Relaxed structures from a DFT study of B in place of Al paired with Sc in place of Al at the 180° domain wall on (21-30) in wurtzite AlN

They can include metastable forms and reference structures, such as a clean host or a free molecule. Learned potentials proposed many of the starting structures, and made any amorphous part.

The defect with the wall at one place (Al106BN108Sc), relaxed in r2SCAN+rVV10:
216
Lattice="9.9454 0 0 0 8.2116 0 -0.0002 2.931 27.5021" pbc="T T T"
N 2.642 0.244 0.367
N 7.614 0.243 0.365
Al 4.556 0.255 0.374
Al 9.529 0.255 0.369
N 0.154 1.987 0.707
Al 2.07 1.974 0.711
N 5.127 1.987 0.71
Al 7.043 1.974 0.711
N 2.638 5.53 1.391
Al 4.558 5.533 1.4
N 7.611 5.53 1.39
Al 9.531 5.533 1.396
N 0.169 7.283 1.7
Al 2.055 7.277 1.695
N 5.141 7.283 1.706
Al 7.027 7.276 1.694
N 2.652 2.594 2.383
Al 4.543 2.592 2.38
N 7.625 2.594 2.382
Al 9.515 2.592 2.376
N 0.166 4.345 2.72
N 5.139 4.346 2.725
Al 2.058 4.35 2.717
Al 7.031 4.35 2.716
N 2.648 7.872 3.394
Al 4.545 7.873 3.401
N 7.62 7.872 3.393
Al 9.517 7.874 3.393
N 0.162 1.42 3.734
Al 2.06 1.418 3.738
N 5.134 1.42 3.739
Al 7.032 1.418 3.737
N 2.649 4.935 4.415
Al 4.545 4.935 4.42
N 7.621 4.935 4.414
Al 9.518 4.935 4.413
N 0.163 6.696 4.737
Al 2.062 6.697 4.747
Al 7.032 6.696 4.746
N 5.134 6.696 4.752
N 2.648 2.005 5.432
Al 4.546 2.005 5.433
N 7.621 2.006 5.429
Al 9.52 2.006 5.427
N 0.163 3.764 5.767
Al 2.06 3.765 5.771
N 5.135 3.765 5.776
Al 7.034 3.765 5.77
N 2.652 7.284 6.442
Al 4.548 7.283 6.449
N 7.619 7.284 6.44
Al 9.518 7.285 6.425
N 0.163 0.827 6.777
Al 2.061 0.829 6.786
N 5.134 0.832 6.788
Al 7.031 0.831 6.782
N 2.648 4.351 7.469
Al 4.547 4.352 7.471
N 7.623 4.352 7.466
Al 9.525 4.353 7.461
N 0.165 6.122 7.771
Al 2.062 6.115 7.797
N 5.136 6.112 7.808
Al 7.032 6.113 7.796
N 2.648 1.411 8.482
Al 4.543 1.418 8.482
N 7.62 1.415 8.474
Al 9.518 1.41 8.467
N 0.165 3.156 8.8
Al 2.062 3.17 8.818
N 5.132 3.178 8.828
Al 7.028 3.173 8.812
N 2.662 6.705 9.493
Al 4.553 6.697 9.511
N 7.626 6.708 9.491
Al 9.519 6.712 9.461
N 0.161 8.47 9.849
N 5.135 8.457 9.839
Al 7.023 8.46 9.833
Al 2.058 8.457 9.851
N 2.661 3.756 10.518
Al 4.547 3.773 10.532
N 7.628 3.758 10.507
Al 9.514 3.756 10.482
N 0.169 5.482 10.696
Al 2.071 5.508 10.805
N 5.157 5.52 10.847
Al 7.071 5.511 10.82
N 2.643 9.062 11.526
Al 4.563 9.075 11.516
N 7.586 9.072 11.504
Al 9.505 9.13 11.516
Al 2.061 2.587 11.865
N 5.126 2.598 11.866
Al 7.036 2.594 11.853
N 0.138 2.655 11.89
N 2.204 6.092 12.586
Al 5.246 6.103 12.63
N 7.252 6.081 12.631
Sc 0.096 6.083 12.656
Al 2.751 7.826 12.944
N 4.687 7.846 12.944
Al 7.687 7.887 12.963
N 9.587 8.004 12.979
N 7.149 3.171 13.646
Al 0.26 3.156 13.734
N 2.172 3.161 13.651
Al 5.216 3.181 13.651
Al 2.7 4.923 13.958
N 4.613 4.932 13.962
Al 7.741 4.894 14.044
N 9.637 4.87 14.299
N 2.163 8.435 14.622
Al 5.225 8.434 14.64
Al 0.277 8.405 14.659
N 7.12 8.434 14.658
N 9.612 1.935 15.017
Al 2.756 1.978 14.968
N 4.647 1.983 14.97
Al 7.723 1.98 14.977
N 1.954 5.496 15.644
B 0.279 5.456 15.685
Al 5.209 5.514 15.654
N 7.078 5.514 15.665
N 9.681 7.06 15.945
Al 2.679 7.237 15.979
Al 7.757 7.224 15.975
N 4.59 7.254 15.977
Al 0.268 2.614 16.652
N 2.156 2.57 16.655
Al 5.232 2.593 16.66
N 7.14 2.604 16.661
N 9.69 4.457 16.896
Al 2.685 4.344 16.98
N 4.595 4.343 16.983
Al 7.76 4.367 16.974
Al 0.26 7.817 17.642
N 7.142 7.855 17.649
N 2.151 7.855 17.672
Al 5.231 7.853 17.653
Al 2.747 9.612 18.002
N 4.65 9.614 18
Al 7.721 9.618 17.997
N 9.62 9.61 17.979
N 2.16 4.934 18.687
Al 5.229 4.925 18.668
N 7.137 4.927 18.667
Al 0.271 4.957 18.653
Al 2.753 6.688 19.021
N 4.652 6.687 19.017
Al 7.718 6.688 19.017
N 9.612 6.695 19.025
Al 0.264 10.199 19.679
N 2.161 10.205 19.692
Al 5.237 10.203 19.693
N 7.135 10.203 19.691
Al 2.75 3.753 20.027
N 4.65 3.752 20.026
Al 7.722 3.754 20.02
N 9.621 3.756 19.995
Al 0.265 7.279 20.709
N 2.163 7.276 20.711
Al 5.236 7.274 20.709
N 7.132 7.276 20.708
Al 2.75 9.035 21.048
N 4.648 9.034 21.048
Al 7.723 9.034 21.046
N 9.621 9.038 21.044
Al 0.262 4.341 21.704
N 2.16 4.341 21.718
Al 5.238 4.341 21.719
N 7.137 4.341 21.715
Al 2.75 6.099 22.061
N 4.648 6.099 22.061
Al 7.724 6.101 22.059
N 9.621 6.099 22.057
Al 0.264 9.623 22.738
N 2.163 9.622 22.741
Al 5.236 9.621 22.742
N 7.135 9.622 22.739
Al 2.752 3.171 23.072
N 4.649 3.171 23.074
Al 7.725 3.171 23.069
N 9.622 3.173 23.066
Al 0.265 6.688 23.75
N 2.163 6.686 23.753
Al 5.237 6.688 23.752
N 7.136 6.686 23.752
Al 2.753 8.445 24.09
N 4.65 8.446 24.095
Al 7.726 8.445 24.088
N 9.623 8.447 24.091
Al 0.266 3.757 24.766
N 2.158 3.761 24.765
Al 5.239 3.756 24.771
N 7.131 3.761 24.763
Al 2.755 5.514 25.111
N 4.645 5.512 25.107
Al 7.728 5.514 25.11
N 9.618 5.513 25.104
Al 0.27 9.042 25.79
N 2.156 9.036 25.784
Al 5.242 9.041 25.793
N 7.129 9.035 25.783
Al 2.739 10.786 26.09
N 4.66 10.788 26.098
Al 7.712 10.785 26.087
N 9.632 10.788 26.093
Al 0.255 6.132 26.776
N 2.17 6.12 26.78
Al 5.227 6.132 26.778
N 7.143 6.119 26.779
Al 2.741 7.852 27.116
N 4.656 7.863 27.122
Al 7.714 7.851 27.114
N 9.628 7.863 27.119

The defect with the wall at one place (Al106BN108Sc), relaxed in r2SCAN+rVV10:
216
Lattice="9.9454 0 0 0 8.2116 0 -0.0002 2.931 27.5021" pbc="T T T"
N 2.642 0.243 0.367
N 7.614 0.242 0.366
Al 4.556 0.254 0.374
Al 9.529 0.255 0.369
N 0.154 1.986 0.707
Al 2.07 1.974 0.711
N 5.128 1.986 0.71
Al 7.043 1.973 0.711
N 2.638 5.53 1.391
Al 4.558 5.532 1.4
N 7.61 5.529 1.39
Al 9.531 5.532 1.396
N 0.168 7.283 1.7
Al 2.055 7.276 1.695
N 5.141 7.282 1.706
Al 7.028 7.275 1.696
N 2.652 2.594 2.383
Al 4.543 2.591 2.38
N 7.624 2.593 2.384
Al 9.515 2.592 2.377
N 0.166 4.345 2.72
N 5.139 4.345 2.725
Al 7.03 4.35 2.717
Al 2.058 4.35 2.716
N 2.648 7.872 3.393
Al 4.545 7.873 3.401
N 7.619 7.87 3.395
Al 9.516 7.874 3.394
N 0.161 1.42 3.735
Al 2.06 1.417 3.738
N 5.134 1.42 3.74
Al 7.032 1.417 3.739
N 2.648 4.935 4.414
Al 4.545 4.935 4.419
N 7.62 4.935 4.415
Al 9.518 4.936 4.413
N 0.162 6.696 4.739
Al 2.061 6.697 4.746
N 5.134 6.696 4.752
Al 7.032 6.696 4.75
N 2.648 2.006 5.431
Al 4.546 2.005 5.433
N 7.62 2.004 5.433
Al 9.519 2.006 5.428
N 0.162 3.765 5.765
Al 2.06 3.766 5.769
N 5.134 3.765 5.774
Al 7.033 3.765 5.771
N 2.651 7.285 6.439
Al 4.548 7.283 6.448
N 7.618 7.282 6.447
Al 9.516 7.286 6.428
N 0.162 0.828 6.778
Al 2.061 0.831 6.783
N 5.134 0.832 6.79
Al 7.031 0.83 6.788
N 2.646 4.355 7.465
Al 4.545 4.352 7.468
N 7.623 4.35 7.466
Al 9.522 4.353 7.458
N 0.16 6.122 7.774
Al 2.058 6.118 7.793
N 5.138 6.111 7.806
Al 7.034 6.109 7.808
N 2.649 1.417 8.478
Al 4.548 1.418 8.485
N 7.619 1.414 8.485
Al 9.517 1.411 8.471
N 0.162 3.16 8.798
Al 2.058 3.174 8.813
N 5.133 3.179 8.822
Al 7.028 3.177 8.816
N 2.666 6.713 9.482
Al 4.559 6.703 9.499
N 7.612 6.692 9.512
Al 9.513 6.708 9.466
N 0.157 8.47 9.849
Al 2.059 8.463 9.835
N 5.138 8.462 9.845
Al 7.032 8.455 9.843
N 2.664 3.757 10.511
Al 4.552 3.756 10.525
N 7.613 3.763 10.512
Al 9.506 3.762 10.478
N 0.209 5.482 10.697
Al 2.074 5.512 10.794
N 5.12 5.523 10.876
Al 7.033 5.517 10.891
N 7.615 9.034 11.55
N 2.664 9.069 11.524
Al 4.551 9.055 11.544
Al 9.501 9.104 11.545
Al 2.051 2.601 11.85
N 5.132 2.587 11.861
Al 7.048 2.583 11.856
N 0.121 2.657 11.877
N 2.514 6.12 12.54
Al 4.495 6.122 12.544
N 7.621 6.076 12.583
Sc 9.75 6.095 12.61
N 5.101 7.848 12.876
Al 7.042 7.822 12.88
Al 2.094 7.926 12.877
N 0.199 8.035 12.893
N 2.152 3.147 13.643
Al 5.216 3.197 13.639
N 7.148 3.175 13.643
Al 0.249 3.15 13.722
Al 2.641 4.899 14.003
N 4.562 4.914 13.98
Al 7.749 4.889 14.042
N 9.68 4.871 14.303
Al 0.276 8.415 14.702
N 2.195 8.45 14.674
Al 5.206 8.439 14.665
N 7.136 8.428 14.661
N 9.599 1.935 15.009
Al 2.767 1.984 14.972
N 4.652 1.992 14.963
Al 7.715 1.967 14.964
Al 5.209 5.511 15.634
B 0.285 5.449 15.686
N 1.944 5.503 15.662
N 7.078 5.51 15.652
N 9.675 7.059 15.943
Al 2.692 7.238 15.988
N 4.594 7.246 15.98
Al 7.757 7.222 15.96
Al 0.264 2.617 16.647
N 2.154 2.578 16.656
Al 5.235 2.596 16.657
N 7.141 2.601 16.655
N 9.685 4.456 16.896
Al 2.691 4.345 16.99
N 4.598 4.346 16.981
Al 7.756 4.364 16.969
Al 0.26 7.814 17.645
N 7.144 7.851 17.645
Al 5.236 7.85 17.655
N 2.15 7.853 17.679
Al 2.746 9.612 18
N 4.649 9.612 17.995
Al 7.721 9.615 17.991
N 9.621 9.609 17.974
N 2.159 4.934 18.692
Al 5.23 4.925 18.666
N 7.137 4.925 18.663
Al 0.27 4.955 18.654
Al 2.754 6.688 19.026
N 4.652 6.686 19.017
Al 7.718 6.686 19.014
N 9.612 6.693 19.025
Al 0.264 10.198 19.677
N 2.162 10.204 19.692
Al 5.237 10.201 19.689
N 7.135 10.2 19.687
Al 2.751 3.752 20.029
N 4.65 3.751 20.024
Al 7.722 3.751 20.017
N 9.621 3.754 19.995
Al 0.265 7.277 20.709
N 2.163 7.275 20.715
Al 5.237 7.273 20.709
N 7.133 7.274 20.707
Al 2.751 9.034 21.048
N 4.648 9.033 21.047
Al 7.723 9.033 21.044
N 9.621 9.037 21.042
Al 0.262 4.339 21.704
N 2.16 4.34 21.719
Al 5.239 4.339 21.718
N 7.137 4.339 21.713
Al 2.75 6.098 22.063
N 4.649 6.097 22.061
Al 7.724 6.099 22.058
N 9.621 6.098 22.057
Al 0.264 9.622 22.737
N 2.163 9.621 22.741
Al 5.236 9.62 22.74
N 7.135 9.62 22.738
Al 2.752 3.17 23.072
N 4.649 3.17 23.074
Al 7.725 3.169 23.068
N 9.622 3.172 23.066
Al 0.265 6.686 23.75
N 2.163 6.685 23.755
Al 5.238 6.687 23.752
N 7.136 6.685 23.751
Al 2.753 8.444 24.089
N 4.65 8.445 24.094
Al 7.726 8.443 24.087
N 9.623 8.446 24.091
Al 0.266 3.756 24.766
N 2.158 3.76 24.765
Al 5.24 3.755 24.771
N 7.132 3.759 24.762
Al 2.755 5.513 25.112
N 4.646 5.511 25.107
Al 7.728 5.513 25.11
N 9.618 5.511 25.105
Al 0.27 9.041 25.79
N 2.156 9.035 25.784
Al 5.243 9.04 25.792
N 7.129 9.034 25.782
Al 2.739 10.784 26.089
N 4.66 10.787 26.098
Al 7.711 10.784 26.087
N 9.632 10.787 26.093
Al 0.255 6.131 26.776
N 2.17 6.119 26.78
Al 5.228 6.131 26.778
N 7.143 6.118 26.78
Al 2.741 7.851 27.115
N 4.656 7.862 27.122
Al 7.713 7.85 27.114
N 9.628 7.862 27.119

The defect with the wall at one place (Al106BN108Sc), relaxed in r2SCAN+rVV10:
216
Lattice="9.9454 0 0 0 8.2116 0 -0.0002 2.931 27.5021" pbc="T T T"
N 2.647 0.242 0.369
N 7.619 0.241 0.366
Al 4.561 0.255 0.375
Al 9.534 0.255 0.37
N 0.158 1.987 0.708
Al 2.073 1.973 0.713
N 5.132 1.987 0.711
Al 7.047 1.973 0.711
N 2.641 5.529 1.393
Al 4.561 5.533 1.401
N 7.613 5.528 1.39
Al 9.534 5.532 1.398
N 0.17 7.283 1.704
Al 2.057 7.276 1.697
N 5.143 7.283 1.708
Al 7.03 7.275 1.695
N 2.653 2.593 2.385
Al 4.544 2.592 2.38
N 7.625 2.592 2.384
Al 9.516 2.591 2.378
N 0.166 4.345 2.724
Al 2.058 4.35 2.719
N 5.139 4.345 2.727
Al 7.031 4.349 2.718
N 2.646 7.87 3.397
Al 4.543 7.873 3.402
N 7.619 7.87 3.395
Al 9.516 7.873 3.397
N 0.16 1.42 3.738
Al 2.058 1.417 3.74
N 5.133 1.42 3.74
Al 7.031 1.417 3.739
N 2.645 4.934 4.418
Al 4.542 4.935 4.42
N 7.618 4.934 4.416
Al 9.515 4.935 4.417
N 0.158 6.696 4.746
Al 7.029 6.696 4.75
Al 2.058 6.696 4.751
N 5.13 6.696 4.754
N 2.643 2.005 5.434
Al 4.541 2.005 5.433
N 7.616 2.005 5.433
Al 9.514 2.005 5.431
N 0.157 3.765 5.772
Al 2.055 3.765 5.774
N 5.129 3.764 5.776
Al 7.028 3.765 5.773
N 2.643 7.283 6.448
Al 4.54 7.282 6.448
N 7.612 7.283 6.446
Al 9.511 7.285 6.437
N 0.155 0.829 6.784
Al 2.053 0.831 6.787
N 5.127 0.831 6.789
Al 7.024 0.831 6.786
N 2.638 4.353 7.472
Al 4.537 4.352 7.469
N 7.614 4.351 7.468
Al 9.513 4.353 7.466
N 0.151 6.12 7.789
Al 2.049 6.115 7.806
N 5.126 6.112 7.807
Al 7.024 6.111 7.803
N 2.639 1.417 8.482
Al 4.537 1.417 8.482
N 7.61 1.415 8.481
Al 9.508 1.413 8.475
N 0.15 3.164 8.812
Al 2.049 3.175 8.824
N 5.125 3.176 8.822
Al 7.021 3.175 8.82
N 2.641 6.709 9.502
Al 4.535 6.703 9.499
N 7.605 6.696 9.503
Al 9.508 6.706 9.485
Al 2.045 8.466 9.841
N 5.126 8.461 9.842
Al 7.023 8.459 9.838
N 0.145 8.474 9.852
N 2.644 3.751 10.521
Al 4.535 3.756 10.516
N 7.601 3.76 10.517
Al 9.502 3.765 10.495
N 0.186 5.493 10.753
Al 2.06 5.511 10.836
Al 6.993 5.517 10.849
N 5.09 5.522 10.861
Al 4.533 9.049 11.536
N 7.609 9.045 11.539
N 2.645 9.065 11.531
Al 9.504 9.095 11.55
Al 2.041 2.606 11.894
N 5.132 2.589 11.878
Al 7.024 2.59 11.887
N 0.145 2.658 11.912
N 2.566 6.09 12.589
Al 4.497 6.103 12.57
N 7.516 6.092 12.557
Sc 9.579 6.085 12.653
Al 2.089 7.895 12.875
N 5.072 7.86 12.874
Al 6.998 7.853 12.855
N 0.187 8 12.889
N 2.628 3.181 13.577
Al 4.54 3.188 13.552
N 7.607 3.173 13.569
Al 9.529 3.182 13.65
N 5.07 4.924 13.902
Al 6.992 4.895 13.891
Al 2.047 4.899 13.991
N 0.16 4.868 14.243
N 7.135 8.41 14.646
Al 0.286 8.416 14.692
N 2.195 8.444 14.669
Al 5.209 8.441 14.662
Al 7.696 1.933 14.993
N 9.607 1.915 15.025
Al 2.757 1.961 15.004
N 4.671 1.976 14.985
N 7.103 5.506 15.649
B 0.367 5.461 15.719
Al 5.217 5.521 15.682
N 2.024 5.537 15.756
N 9.705 7.05 15.932
Al 7.786 7.199 15.937
Al 2.725 7.257 16.001
N 4.612 7.254 15.984
Al 0.285 2.62 16.628
N 2.169 2.586 16.663
Al 5.256 2.595 16.652
N 7.153 2.603 16.655
Al 7.788 4.368 16.935
N 9.714 4.462 16.869
Al 2.73 4.344 17.015
N 4.62 4.338 16.991
Al 0.28 7.822 17.639
N 7.172 7.85 17.628
N 2.17 7.868 17.687
Al 5.263 7.857 17.657
Al 2.766 9.618 18.011
N 4.67 9.616 17.998
Al 7.744 9.614 17.988
N 9.642 9.617 17.97
N 7.167 4.922 18.647
Al 0.289 4.955 18.645
N 2.178 4.934 18.706
Al 5.261 4.924 18.671
Al 2.773 6.691 19.026
N 4.675 6.686 19.014
Al 7.74 6.686 19.003
N 9.634 6.694 19.017
Al 0.282 10.201 19.674
N 2.18 10.21 19.698
Al 5.257 10.203 19.691
N 7.155 10.2 19.683
Al 2.77 3.755 20.039
N 4.671 3.753 20.027
Al 7.742 3.753 20.009
N 9.639 3.757 19.99
Al 0.283 7.278 20.705
N 2.181 7.277 20.715
Al 5.255 7.274 20.708
N 7.152 7.273 20.699
N 4.666 9.033 21.047
Al 7.741 9.033 21.04
N 9.639 9.038 21.04
Al 2.767 9.035 21.05
Al 0.278 4.341 21.701
N 2.176 4.341 21.726
Al 5.256 4.34 21.719
N 7.155 4.34 21.708
Al 2.766 6.1 22.064
N 4.664 6.099 22.06
Al 7.74 6.1 22.053
N 9.637 6.1 22.054
Al 0.278 9.622 22.736
N 2.176 9.622 22.743
Al 5.251 9.621 22.741
N 7.15 9.62 22.735
Al 2.765 3.171 23.075
N 4.663 3.171 23.075
Al 7.739 3.17 23.065
N 9.635 3.173 23.064
Al 0.277 6.687 23.748
N 7.148 6.685 23.748
N 2.175 6.686 23.756
Al 5.25 6.688 23.752
Al 2.764 8.444 24.091
N 4.662 8.446 24.095
Al 7.737 8.444 24.086
N 9.634 8.447 24.09
Al 0.276 3.756 24.766
N 2.168 3.76 24.767
Al 5.25 3.755 24.772
N 7.142 3.76 24.76
Al 2.764 5.513 25.113
N 4.655 5.512 25.107
Al 7.737 5.513 25.108
N 9.628 5.512 25.104
Al 0.278 9.041 25.79
N 2.165 9.035 25.785
Al 5.251 9.041 25.793
N 7.138 9.034 25.781
Al 2.747 10.785 26.091
N 4.668 10.788 26.099
Al 7.72 10.784 26.086
N 9.64 10.788 26.094
Al 0.261 6.132 26.776
N 2.177 6.118 26.782
Al 5.234 6.132 26.778
N 7.15 6.117 26.779
Al 7.72 7.85 27.114
Al 2.747 7.851 27.116
N 4.662 7.863 27.123
N 9.634 7.863 27.12

The defect with the wall at one place (Al106BN108Sc), relaxed in r2SCAN+rVV10:
216
Lattice="9.9454 0 0 0 8.2116 0 -0.0002 2.931 27.5021" pbc="T T T"
N 2.646 0.242 0.369
N 7.618 0.241 0.365
Al 4.561 0.255 0.375
Al 9.533 0.254 0.37
N 0.157 1.987 0.708
Al 2.073 1.973 0.712
N 5.131 1.987 0.711
Al 7.047 1.972 0.711
N 2.641 5.528 1.393
Al 4.561 5.532 1.401
N 7.613 5.528 1.391
Al 9.534 5.532 1.398
N 0.17 7.282 1.703
Al 2.058 7.275 1.697
N 5.143 7.282 1.707
Al 7.03 7.275 1.696
N 2.653 2.592 2.385
Al 4.544 2.591 2.381
N 7.626 2.592 2.385
Al 9.517 2.591 2.378
N 0.167 4.344 2.724
Al 2.059 4.349 2.719
N 5.14 4.345 2.727
Al 7.032 4.349 2.718
N 2.647 7.87 3.397
Al 4.544 7.872 3.402
N 7.62 7.869 3.396
Al 9.517 7.872 3.397
N 0.161 1.419 3.738
Al 2.059 1.416 3.74
N 5.134 1.419 3.741
Al 7.032 1.416 3.74
N 2.647 4.933 4.418
Al 4.544 4.934 4.421
N 7.619 4.933 4.417
Al 9.516 4.934 4.418
N 0.16 6.695 4.745
Al 2.059 6.695 4.751
N 5.132 6.695 4.754
Al 7.031 6.695 4.75
N 2.645 2.004 5.435
Al 4.543 2.003 5.435
N 7.618 2.003 5.435
Al 9.516 2.004 5.432
N 0.159 3.763 5.773
Al 2.057 3.764 5.775
N 5.131 3.763 5.777
Al 7.03 3.763 5.774
N 2.646 7.281 6.447
Al 4.543 7.281 6.449
N 7.615 7.281 6.446
Al 9.513 7.283 6.436
N 0.157 0.827 6.785
Al 2.056 0.829 6.788
N 5.13 0.829 6.791
Al 7.027 0.829 6.789
Al 4.54 4.349 7.471
N 7.617 4.348 7.47
N 2.64 4.351 7.473
Al 9.516 4.351 7.466
N 0.154 6.118 7.787
Al 2.052 6.113 7.804
N 5.13 6.109 7.806
Al 7.028 6.109 7.804
N 2.643 1.415 8.483
Al 4.541 1.415 8.486
N 7.613 1.412 8.486
Al 9.511 1.411 8.477
N 0.154 3.161 8.813
Al 2.052 3.172 8.825
N 5.128 3.174 8.826
Al 7.024 3.173 8.822
N 2.646 6.707 9.498
Al 4.538 6.701 9.498
N 7.609 6.694 9.503
Al 9.512 6.704 9.481
Al 2.051 8.463 9.845
N 5.131 8.457 9.845
Al 7.029 8.455 9.848
N 0.149 8.471 9.854
N 2.648 3.75 10.522
Al 4.539 3.752 10.523
N 7.604 3.761 10.52
Al 9.506 3.759 10.497
N 0.194 5.489 10.743
Al 2.067 5.511 10.832
N 5.093 5.523 10.859
Al 6.996 5.521 10.851
Al 4.543 9.045 11.537
N 2.648 9.056 11.534
Al 9.509 9.097 11.549
N 7.609 9.037 11.551
Al 2.046 2.603 11.89
N 5.129 2.589 11.887
Al 7.026 2.586 11.882
N 0.144 2.661 11.921
N 2.568 6.092 12.585
Al 4.506 6.095 12.568
N 7.518 6.093 12.559
Sc 9.587 6.074 12.637
Al 2.072 7.899 12.901
N 5.104 7.86 12.902
Al 7.005 7.859 12.914
N 0.209 8.001 12.905
N 2.639 3.168 13.597
Al 4.526 3.159 13.591
N 7.618 3.159 13.584
Al 9.505 3.168 13.683
N 5.065 4.912 13.897
Al 6.991 4.897 13.883
Al 2.045 4.906 13.982
N 0.15 4.875 14.235
N 7.65 8.428 14.59
Al 9.571 8.428 14.603
N 2.634 8.465 14.583
Al 4.537 8.466 14.584
Al 2.061 1.976 14.921
N 5.141 1.978 14.912
Al 7.058 1.955 14.912
N 0.15 1.95 14.956
N 7.094 5.497 15.645
B 0.36 5.477 15.714
N 2.014 5.535 15.749
Al 5.211 5.524 15.672
N 9.713 7.032 15.943
Al 2.693 7.245 16.014
N 4.613 7.238 16.001
Al 7.77 7.166 15.982
Al 0.269 2.64 16.68
N 2.181 2.598 16.688
Al 5.239 2.604 16.685
N 7.173 2.608 16.672
Al 7.786 4.361 16.934
N 9.703 4.468 16.873
Al 2.731 4.344 17.009
N 4.617 4.342 16.988
Al 0.277 7.822 17.624
Al 5.257 7.856 17.646
N 7.16 7.85 17.633
N 2.16 7.876 17.683
Al 2.766 9.624 18.002
N 4.664 9.612 17.998
Al 7.741 9.614 17.98
N 9.631 9.61 17.969
N 7.162 4.927 18.646
Al 0.286 4.964 18.646
N 2.175 4.941 18.701
Al 5.257 4.931 18.67
Al 2.769 6.696 19.024
N 4.67 6.691 19.013
Al 7.737 6.687 19.009
N 9.63 6.702 19.015
Al 0.28 10.199 19.675
N 2.177 10.209 19.696
Al 5.255 10.203 19.692
N 7.151 10.199 19.681
Al 2.765 3.757 20.033
N 4.668 3.754 20.023
Al 7.737 3.753 20.005
N 9.637 3.758 19.985
Al 0.279 7.281 20.703
N 2.177 7.28 20.713
Al 5.251 7.276 20.707
N 7.147 7.275 20.701
Al 2.764 9.038 21.049
N 4.662 9.035 21.047
Al 7.737 9.034 21.04
N 9.635 9.04 21.04
Al 0.275 4.341 21.699
N 2.173 4.343 21.722
Al 5.253 4.341 21.717
N 7.152 4.34 21.706
Al 2.762 6.101 22.062
N 4.661 6.1 22.059
Al 7.737 6.1 22.053
N 9.634 6.101 22.052
Al 0.275 9.624 22.736
N 2.174 9.624 22.742
Al 5.248 9.622 22.741
N 7.147 9.621 22.735
Al 2.763 3.172 23.073
N 4.661 3.172 23.073
Al 7.736 3.171 23.064
N 9.633 3.174 23.062
Al 0.275 6.688 23.747
N 7.146 6.685 23.748
N 2.172 6.687 23.754
Al 5.248 6.689 23.751
Al 2.762 8.445 24.09
N 4.659 8.447 24.094
Al 7.735 8.444 24.085
N 9.632 8.447 24.089
Al 0.275 3.757 24.765
N 2.167 3.761 24.766
Al 5.248 3.756 24.771
N 7.141 3.76 24.759
Al 2.763 5.514 25.112
N 4.654 5.513 25.106
Al 7.736 5.514 25.108
N 9.626 5.513 25.103
Al 0.276 9.041 25.79
N 2.163 9.035 25.785
Al 5.249 9.041 25.793
N 7.136 9.034 25.781
Al 2.746 10.785 26.09
N 4.667 10.789 26.098
Al 7.718 10.785 26.086
N 9.638 10.789 26.093
Al 0.261 6.132 26.776
N 2.176 6.118 26.781
Al 5.233 6.132 26.778
N 7.149 6.117 26.779
Al 7.719 7.85 27.114
Al 2.746 7.851 27.116
N 4.662 7.863 27.123
N 9.634 7.863 27.119
